Relaxed point defects in TiBeSi (P63/mmc)

Each is one defect in a periodic cell, named by the atoms that it adds and removes. Nearby atoms may have rearranged, and its site needn't be the most stable one. Unless it was free, the lattice is the bulk crystal's, which may come from another functional.

One Ti vacancy (Be24Si24Ti23), relaxed in r2SCAN:
71
Lattice="7.3308 0 -6.4865 -3.6654 6.3486 -6.4865 3.6654 6.3486 6.4865" pbc="T T T"
Ti 3.665 6.349 -9.91
Be 3.671 4.237 -8.193
Si 1.856 5.288 -8.181
Si 5.488 5.312 -8.181
Be 1.834 7.399 -8.193
Be 5.491 7.409 -8.193
Si 3.652 8.445 -8.181
Ti 1.833 3.174 -6.487
Ti 5.427 3.297 -6.504
Ti 0.142 6.348 -6.504
Ti 3.665 6.349 -6.525
Ti 5.427 9.4 -6.504
Be 7.328 2.125 -5.129
Be -1.824 5.288 -5.129
Be 5.491 11.633 -5.129
Si 5.48 1.066 -5.03
Si -1.817 7.418 -5.03
Si 7.332 10.562 -5.03
Si 0.016 4.224 -4.857
Si 3.648 4.242 -4.853
Si 7.33 4.25 -4.857
Be 1.834 5.3 -4.855
Be 5.489 5.287 -4.855
Si 1.849 7.417 -4.853
Si 5.499 7.387 -4.853
Be 3.673 8.459 -4.855
Si 3.65 10.572 -4.857
Be 3.642 2.123 -4.836
Be 7.337 8.441 -4.836
Be 0.017 8.482 -4.836
Ti 5.494 3.164 -3.281
Ti -0.007 6.357 -3.281
Ti 5.509 9.525 -3.281
Ti 3.665 0 -3.243
Ti -1.833 3.174 -3.243
Ti 1.822 3.173 -3.205
Ti 3.665 6.349 -3.243
Ti 7.338 6.34 -3.205
Ti 1.837 9.533 -3.205
Be 7.313 4.215 -1.65
Be -0.006 4.256 -1.65
Be 3.689 10.575 -1.65
Si 3.68 2.126 -1.629
Be 3.658 4.239 -1.632
Si 1.832 5.31 -1.634
Si 5.482 5.28 -1.634
Be 1.842 7.41 -1.632
Be 5.496 7.397 -1.632
Si 0.001 8.447 -1.629
Si 3.683 8.456 -1.634
Si 7.315 8.473 -1.629
Si -0.002 2.136 -1.456
Si 9.147 5.279 -1.456
Si 1.85 11.631 -1.456
Be 1.839 1.065 -1.358
Be 9.154 7.409 -1.358
Be 0.002 10.572 -1.358
Ti 5.498 3.174 0
Ti 1.904 3.297 0.018
Ti 0 6.349 0
Ti 3.665 6.349 0.038
Ti 7.189 6.349 0.018
Ti 1.903 9.4 0.018
Si 3.679 4.252 1.695
Be 1.84 5.288 1.706
Be 5.497 5.298 1.706
Si 1.843 7.385 1.695
Si 5.474 7.409 1.695
Be 3.66 8.46 1.706
Ti 1.833 3.174 3.243
Ti 3.665 6.349 3.423

One Be vacancy (Be23Si24Ti24), relaxed in r2SCAN:
71
Lattice="7.3308 0 -6.4865 -3.6654 6.3486 -6.4865 3.6654 6.3486 6.4865" pbc="T T T"
Ti 5.497 3.175 -9.729
Ti 3.661 6.309 -9.711
Ti 0.021 6.354 -9.738
Be 3.66 4.229 -8.108
Si 1.829 5.292 -8.102
Si 5.496 5.289 -8.108
Be 1.832 7.409 -8.112
Be 5.497 7.406 -8.112
Si 3.665 8.465 -8.135
Ti 1.84 3.173 -6.484
Ti 5.461 3.19 -6.505
Ti 3.666 6.348 -6.487
Ti -0.021 6.354 -6.479
Ti 5.499 9.524 -6.487
Si 5.667 1.156 -4.865
Be 3.717 2.096 -4.862
Si 7.331 4.037 -4.865
Si -0.015 4.243 -4.862
Si 3.668 4.231 -4.865
Be -1.841 5.345 -4.862
Be 1.831 5.291 -4.865
Be 5.541 5.256 -4.868
Si 1.816 7.414 -4.868
Si 5.5 7.389 -4.868
Si -2.002 7.504 -4.865
Be -0.051 8.444 -4.868
Be 3.665 8.465 -4.869
Be 7.331 8.463 -4.865
Si 3.68 10.591 -4.868
Si 7.331 10.584 -4.865
Be 5.506 11.694 -4.868
Ti 7.325 6.328 -3.251
Ti -0.015 6.364 -3.251
Ti 1.834 3.175 -3.243
Ti 5.466 3.198 -3.224
Ti 3.67 6.343 -3.246
Ti -1.796 9.539 -3.224
Ti 1.826 9.522 -3.246
Ti 5.501 9.53 -3.246
Be 1.833 1.06 -1.618
Si 0 2.116 -1.594
Si 3.665 2.119 -1.622
Be -0.002 4.232 -1.618
Be 3.665 4.239 -1.622
Be 7.333 4.232 -1.625
Si 1.83 5.293 -1.628
Si 5.501 5.293 -1.616
Si 9.165 5.289 -1.622
Be 1.832 7.407 -1.622
Be 5.498 7.407 -1.622
Be 9.165 7.406 -1.618
Si 0.001 8.461 -1.616
Si 3.665 8.465 -1.622
Si 7.33 8.461 -1.628
Be 0.006 10.578 -1.622
Be 3.665 10.581 -1.622
Si 1.836 11.64 -1.628
Ti 1.865 3.198 -0.019
Ti 5.497 3.175 -0.001
Ti 0.006 6.328 0.008
Ti 3.661 6.343 0.003
Ti 7.346 6.364 0.008
Ti 1.83 9.53 0.003
Ti 0.005 12.658 -0.019
Si 3.663 4.231 1.622
Be 1.789 5.256 1.624
Be 5.499 5.291 1.622
Si 1.831 7.389 1.624
Si 5.514 7.414 1.624
Be 3.665 8.465 1.626
Ti 3.665 6.348 3.244

One Si vacancy (Be24Si23Ti24), relaxed in r2SCAN:
71
Lattice="7.3308 0 -6.4865 -3.6654 6.3486 -6.4865 3.6654 6.3486 6.4865" pbc="T T T"
Ti 3.67 6.351 -12.962
Ti 3.631 6.306 -9.732
Be 3.709 4.257 -8.11
Si 1.836 5.297 -8.111
Si 5.496 5.485 -8.106
Be 1.94 7.444 -8.103
Be 3.782 8.397 -8.109
Ti 1.841 3.179 -6.491
Ti 5.503 3.184 -6.484
Ti -0.001 6.34 -6.482
Ti 3.634 6.301 -6.483
Ti 5.517 9.574 -6.485
Be 3.673 8.459 -4.987
Si 5.503 1.059 -4.85
Be 3.669 2.113 -4.864
Si 0.002 4.226 -4.869
Si 3.674 4.228 -4.863
Be -1.828 5.288 -4.856
Be 1.837 5.278 -4.866
Be 5.507 5.291 -4.873
Si 1.839 7.401 -4.885
Si 5.501 7.407 -4.92
Be 0.005 8.456 -4.858
Be 7.335 8.462 -4.874
Si 3.667 10.577 -4.88
Si 7.333 10.58 -4.865
Be 5.495 11.641 -4.865
Si 7.339 4.23 -4.846
Si -1.831 7.404 -4.811
Be 7.339 2.113 -4.744
Ti 0.047 6.315 -3.261
Ti 3.67 6.35 -3.255
Ti 5.498 9.518 -3.255
Ti -1.825 3.191 -3.233
Ti 1.837 3.176 -3.238
Ti 5.495 3.168 -3.23
Ti 7.338 6.354 -3.248
Ti 1.826 9.514 -3.247
Ti 3.672 12.691 -3.243
Be 1.841 1.058 -1.612
Si 0.005 2.131 -1.613
Si 3.7 2.098 -1.615
Be 7.352 4.121 -1.627
Be 3.674 4.227 -1.622
Be -0.04 4.265 -1.613
Si 1.84 5.286 -1.622
Si 5.531 5.27 -1.629
Si 9.159 5.284 -1.62
Be 1.784 7.425 -1.631
Be 5.502 7.4 -1.632
Be 9.17 7.405 -1.617
Si -0.17 8.369 -1.624
Si 3.655 8.454 -1.631
Si 7.336 8.479 -1.625
Be 0.001 10.531 -1.62
Be 3.67 10.576 -1.627
Si 1.823 11.627 -1.619
Ti 1.834 3.169 0.011
Ti 5.502 3.18 -0.014
Ti 0.052 6.325 0.017
Ti 3.666 6.344 -0.006
Ti 7.339 6.346 -0.001
Ti 1.822 9.508 -0.011
Si 3.673 4.227 1.619
Be 1.845 5.293 1.622
Be 5.502 5.289 1.62
Si 1.839 7.408 1.625
Si 5.503 7.404 1.621
Be 3.671 8.462 1.621
Ti 1.859 3.225 3.239
Ti 3.665 6.339 3.247
